Relaxed structures: Pnma GdAlO3(100) on F-43m InP(110)

2 cells of GdAlO3(100) on 3 of InP(110), with [010] along [1-1-2]; the film is strained by −2.2% and −2.6% in the plane and +2.5% along its normal. The learned potential PET-MAD placed the film on the substrate, for up to three pairs of terminations. DFT then relaxed up to 6 Å on each side of the interface, with the rest of the substrate held and the rest of the film rigid, and the same atoms of each slab alone.

The interface (28 Al, 28 Gd, 33 In, 84 O and 33 P atoms), relaxed in r2SCAN+rVV10:
206
Lattice="4.162 5.886 0 -8.3241 5.886 0 0 0 56" pbc="T T F"
P -2.083 4.235 7.395
P 2.079 4.235 7.395
P -2.083 10.121 7.395
In -4.165 5.468 8.056
In -0.003 5.468 8.056
In -4.165 11.354 8.056
In -2.078 2.93 9.615
In -6.24 8.816 9.615
In -2.078 8.816 9.615
P 0.002 1.466 9.715
P -4.16 7.352 9.715
P 0.002 7.352 9.715
P -2.08 4.383 11.749
P 2.082 4.383 11.749
P -2.08 10.269 11.749
In -4.16 5.865 11.809
In 0.002 5.865 11.809
In -4.16 11.752 11.809
P 0 1.472 13.855
In -2.081 2.943 13.855
In 2.081 2.943 13.855
P -4.162 7.357 13.855
P 0 7.357 13.855
In -2.081 8.829 13.855
In 0 0 15.936
P -6.243 4.414 15.936
P -2.081 4.415 15.936
P 2.081 4.415 15.936
In -4.162 5.886 15.936
In 0 5.886 15.936
P 0 1.472 18.017
In -2.081 2.943 18.017
In 2.081 2.943 18.017
P -4.162 7.357 18.017
P 0 7.357 18.017
In -2.081 8.829 18.017
In 0 0 20.098
P -6.243 4.414 20.098
P -2.081 4.415 20.098
P 2.081 4.415 20.098
In -4.162 5.886 20.098
In 0 5.886 20.098
P 0 1.472 22.179
In -2.081 2.943 22.179
In 2.081 2.943 22.179
P -4.162 7.357 22.179
P 0 7.357 22.179
In -2.081 8.829 22.179
P 2.062 4.445 24.22
In -4.159 5.852 24.226
In -4.156 11.755 24.203
P -2.097 4.393 24.286
In -0.029 5.921 24.33
P -2.071 10.265 24.272
P -0.097 1.673 26.155
In -6.18 8.779 26.223
P -4.113 7.353 26.269
In -2.264 3.016 26.446
In -2.036 8.763 26.366
P -0.011 7.199 26.581
In -4.331 11.521 27.67
P -6.345 4.572 28.21
In -4.223 5.877 28.314
P 2.311 4.016 28.462
In 0.145 5.27 28.471
P -2.274 4.308 28.664
O 1.053 5.929 30.462
O -4.733 6.112 30.453
O -0.584 3.108 30.59
O -2.925 8.67 30.631
Gd -2.557 2.211 30.946
Gd -6.689 4.893 31.007
O -0.744 0.725 31.405
O -4.794 3.668 31.44
O -2.208 6.243 31.407
O 1.858 3.366 31.46
Al 0.488 2.177 31.641
Al 2.447 5.067 31.558
Al -3.631 5.153 31.587
Al -1.663 7.94 31.657
Gd -0.472 4.963 31.846
Gd -4.657 7.989 31.767
O -6.749 6.835 32.528
O -4.32 10.292 32.549
O -2.552 3.911 32.584
O -0.142 7.367 32.613
O 1.599 5.419 33.135
O -4.322 5.844 33.123
O -0.158 2.854 33.208
O -2.526 8.346 33.204
Gd -0.429 0.526 33.868
Gd -4.574 3.495 33.892
O -0.81 5.231 34.146
O -4.982 8.181 34.105
Al -5.711 6.488 34.205
Al 0.538 6.508 34.222
Al -3.621 9.433 34.225
O -2.266 1.85 34.348
Al -1.536 3.529 34.256
O -6.435 4.803 34.312
Gd 1.533 3.586 34.565
Gd -2.632 6.523 34.572
O -7.099 7.112 35.34
O -4.674 10.534 35.345
O -2.933 4.168 35.358
O -0.514 7.598 35.36
O -0.508 3.18 35.843
O 1.232 5.632 35.82
O -4.667 6.119 35.814
O -2.941 8.582 35.832
Gd -2.644 2.116 36.645
Gd -6.806 5.059 36.645
O 1.929 3.306 36.843
O -2.233 6.249 36.843
Al 0.535 2.075 36.95
Al -3.627 5.018 36.95
Al 2.616 5.018 36.95
Al -1.546 7.961 36.95
O -0.861 0.844 37.057
O -5.023 3.787 37.057
Gd -0.448 4.979 37.252
Gd -4.61 7.923 37.252
O -2.568 3.906 38.071
O -6.73 6.849 38.071
O -0.126 7.337 38.073
O -4.288 10.28 38.073
O -0.127 2.923 38.53
O 1.594 5.376 38.533
O -4.289 5.866 38.53
O -2.568 8.319 38.533
Gd -0.448 0.564 39.353
Gd -4.61 3.507 39.353
O -0.86 5.259 39.547
O -5.022 8.202 39.547
Al -1.546 3.546 39.654
Al -5.708 6.489 39.654
Al 0.535 6.489 39.654
Al -3.627 9.432 39.654
O -2.232 1.834 39.762
O -6.394 4.777 39.762
Gd 1.517 3.587 39.959
Gd -2.645 6.53 39.959
O -2.965 4.171 40.78
O -7.127 7.114 40.78
O -0.523 7.602 40.778
O -4.685 10.545 40.778
O -0.525 3.189 41.239
O 1.197 5.642 41.236
O -4.687 6.132 41.239
O -2.965 8.585 41.236
Gd -2.644 2.116 42.057
Gd -6.806 5.059 42.057
O 1.929 3.306 42.255
O -2.233 6.249 42.255
Al 0.535 2.075 42.362
Al -3.627 5.018 42.362
Al 2.616 5.018 42.362
Al -1.546 7.961 42.362
O -0.861 0.844 42.469
O -5.023 3.787 42.469
Gd -0.448 4.979 42.663
Gd -4.61 7.923 42.663
O -2.573 3.887 43.451
O -6.735 6.83 43.451
O -0.125 7.342 43.452
O -4.287 10.285 43.452
O -0.137 2.933 43.94
O 1.58 5.362 43.942
O -4.299 5.876 43.94
O -2.582 8.305 43.942
Gd -0.459 0.569 44.708
Gd -4.621 3.512 44.708
O -0.845 5.257 44.965
O -5.007 8.2 44.965
Al -1.548 3.532 45.066
Al -5.71 6.476 45.066
Al 0.547 6.495 45.067
Al -3.615 9.438 45.067
O -2.239 1.829 45.185
O -6.401 4.772 45.185
Gd 1.482 3.611 45.393
Gd -2.68 6.554 45.393
O -2.966 4.19 46.091
O -7.128 7.133 46.091
O -0.548 7.612 46.09
O -4.71 10.555 46.09
O -0.509 3.172 46.676
O 1.233 5.634 46.675
O -4.671 6.115 46.676
O -2.929 8.577 46.675
Gd -2.605 2.09 47.539
Gd -6.768 5.033 47.539
Al 0.59 1.93 47.668
Al -3.572 4.873 47.668
Al 2.77 5.013 47.668
Al -1.392 7.956 47.668
O 1.726 3.439 47.801
O -2.436 6.382 47.801
O -0.849 0.846 47.978
O -5.011 3.789 47.978
Gd -0.574 5.067 48.07
Gd -4.736 8.01 48.07
O -2.352 3.959 48.675
O -6.514 6.902 48.675
O -0.122 7.111 48.674
O -4.284 10.054 48.674

The strained slab of Pnma GdAlO3(100) alone (28 Al, 28 Gd and 84 O atoms), relaxed in r2SCAN+rVV10:
140
Lattice="4.162 5.886 0 -8.3241 5.886 0 0 0 32" pbc="T T F"
O -0.757 3.129 6.93
O 1.189 5.881 6.929
O -4.919 6.072 6.93
O -2.973 8.824 6.929
Gd -2.583 2.069 7.509
Gd -6.746 5.013 7.506
O 1.877 3.33 7.642
O -2.285 6.274 7.643
O -0.621 0.682 7.751
O -4.784 3.626 7.753
Al 0.45 2.228 7.94
Al 2.44 5.043 7.939
Al -3.713 5.171 7.941
Al -1.722 7.987 7.94
Gd -0.505 5.016 8.085
Gd -4.667 7.958 8.085
O -2.604 3.96 8.966
O -6.766 6.902 8.966
O -0.211 7.345 8.966
O -4.373 10.288 8.966
O -0.176 2.898 9.511
O 1.599 5.41 9.51
O -4.338 5.842 9.512
O -2.563 8.352 9.511
Gd -0.43 0.547 10.242
Gd -4.593 3.491 10.242
O -0.83 5.245 10.472
O -4.993 8.188 10.472
O -2.29 1.863 10.641
Al -1.56 3.563 10.571
O -6.453 4.807 10.641
Al -5.722 6.507 10.572
Al 0.512 6.493 10.571
Al -3.65 9.436 10.571
Gd 1.517 3.586 10.912
Gd -2.644 6.529 10.912
O -2.95 4.17 11.711
O -7.112 7.113 11.711
O -0.522 7.602 11.709
O -4.684 10.545 11.709
O -0.524 3.182 12.174
O 1.214 5.643 12.171
O -4.686 6.125 12.174
O -2.948 8.586 12.171
Gd -2.657 2.12 12.989
Gd -6.819 5.063 12.989
O 1.917 3.31 13.187
O -2.245 6.253 13.187
Al 0.522 2.079 13.295
Al -3.64 5.022 13.295
Al 2.603 5.022 13.295
Al -1.559 7.966 13.295
O -0.873 0.849 13.402
O -5.035 3.792 13.402
Gd -0.46 4.984 13.596
Gd -4.623 7.927 13.596
O -2.581 3.911 14.415
O -6.743 6.854 14.415
O -0.138 7.341 14.418
O -4.3 10.284 14.418
O -0.139 2.927 14.875
O 1.581 5.38 14.877
O -4.301 5.87 14.875
O -2.581 8.323 14.877
Gd -0.46 0.568 15.698
Gd -4.622 3.511 15.698
O -0.873 5.263 15.892
O -5.034 8.206 15.892
Al -1.558 3.551 15.999
Al -5.72 6.494 15.999
Al 0.523 6.494 15.998
Al -3.639 9.437 15.998
O -2.244 1.839 16.107
O -6.406 4.782 16.107
Gd 1.505 3.591 16.304
Gd -2.657 6.534 16.304
O -2.978 4.175 17.125
O -7.14 7.118 17.125
O -0.536 7.607 17.122
O -4.698 10.55 17.122
O -0.537 3.193 17.584
O 1.185 5.646 17.58
O -4.699 6.136 17.584
O -2.977 8.589 17.58
Gd -2.657 2.12 18.401
Gd -6.819 5.063 18.401
O 1.917 3.31 18.599
O -2.245 6.253 18.599
Al 0.522 2.079 18.707
Al -3.64 5.022 18.707
Al 2.603 5.022 18.707
Al -1.559 7.966 18.707
O -0.873 0.849 18.814
O -5.035 3.792 18.814
Gd -0.46 4.984 19.008
Gd -4.623 7.927 19.008
O -2.585 3.892 19.796
O -6.747 6.835 19.796
O -0.137 7.346 19.797
O -4.3 10.29 19.797
O -0.149 2.937 20.285
O 1.568 5.366 20.287
O -4.311 5.88 20.285
O -2.594 8.309 20.287
Gd -0.472 0.573 21.053
Gd -4.634 3.516 21.053
O -0.857 5.261 21.31
O -5.019 8.204 21.31
Al -1.56 3.537 21.411
Al -5.722 6.48 21.411
Al 0.535 6.499 21.412
Al -3.627 9.442 21.412
O -2.252 1.833 21.53
O -6.414 4.776 21.53
Gd 1.469 3.616 21.738
Gd -2.693 6.559 21.738
O -2.979 4.195 22.436
O -7.141 7.138 22.436
O -0.56 7.616 22.435
O -4.722 10.559 22.435
O -0.522 3.176 23.021
O 1.22 5.638 23.02
O -4.684 6.12 23.021
O -2.942 8.581 23.02
Gd -2.618 2.095 23.884
Gd -6.78 5.037 23.884
Al 0.578 1.935 24.013
Al -3.585 4.878 24.013
Al 2.758 5.017 24.013
Al -1.404 7.96 24.013
O 1.714 3.444 24.146
O -2.448 6.386 24.146
O -0.861 0.85 24.323
O -5.023 3.793 24.323
Gd -0.586 5.072 24.415
Gd -4.749 8.015 24.415
O -2.365 3.964 25.02
O -6.527 6.907 25.02
O -0.135 7.116 25.018
O -4.297 10.059 25.018
